Relaxed crystal structures

MgZrF6 (Fm-3m), relaxed in HSEsol:
{"group": "Fm-3m", "cell": {"a": 7.933}, "sites": [["Mg", "4a", 0, 0, 0], ["Zr", "4b", 0.5, 0.5, 0.5], ["F", "24e", 0.2485, 0, 0]]}

KMgZrF7 (Cmcm), relaxed in r2SCAN:
{"group": "Cmcm", "cell": {"a": 6.51, "b": 10.607, "c": 7.957}, "sites": [["K", "4a", 0, 0, 0], ["Zr", "4c", 0, 0.3091, 0.25], ["Mg", "4c", 0, 0.6926, 0.25], ["F", "4c", 0, 0.5013, 0.25], ["F", "8g", 0.3086, 0.3592, 0.25], ["F", "8g", 0.1883, 0.1486, 0.25], ["F", "8f", 0, 0.2985, 0.5047]]}

MgZrCl6 (P-31c), relaxed in r2SCAN:
{"group": "P-31c", "cell": {"a": 6.393, "c": 12.206}, "sites": [["Mg", "2a", 0, 0, 0.25], ["Zr", "2c", "1/3", "2/3", 0.25], ["Cl", "12i", 0.3069, 0.3359, 0.1339]]}

KMgZrF7 (P21/c), relaxed in r2SCAN:
{"group": "P2_1/c", "cell": {"a": 6.183, "b": 7.918, "c": 12.431, "beta": 116.89}, "sites": [["K", "4e", 0.0046, 0.002, 0.2595], ["Mg", "4e", 0.3104, 0.7485, 0.0965], ["Zr", "4e", 0.3096, 0.2497, 0.0947], ["F", "4e", 0.042, 0.7368, 0.4199], ["F", "4e", 0.0527, 0.2301, 0.9159], ["F", "4e", 0.2667, 0.504, 0.1036], ["F", "4e", 0.3312, 0.7395, 0.7753], ["F", "4e", 0.3359, 0.2363, 0.2689], ["F", "4e", 0.3397, 0.5055, 0.5983], ["F", "4e", 0.4996, 0.2079, 0.4992]]}

MgZrF6 (P21/c), relaxed in r2SCAN:
{"group": "P2_1/n", "cell": {"a": 5.519, "b": 5.602, "c": 7.864, "beta": 90}, "sites": [["Mg", "2a", 0, 0, 0], ["Zr", "2d", 0, 0, 0.5], ["F", "4e", 0.0596, 0.0069, 0.2474], ["F", "4e", 0.2174, 0.2765, 0.9703], ["F", "4e", 0.7229, 0.2186, 0.0298]]}

MgZrF6 (P312), relaxed in r2SCAN:
{"group": "P312", "cell": {"a": 5.045, "c": 4.783}, "sites": [["Zr", "1a", 0, 0, 0], ["Mg", "1d", "1/3", "2/3", 0.5], ["F", "6l", 0.3023, 0.3377, 0.2514]]}
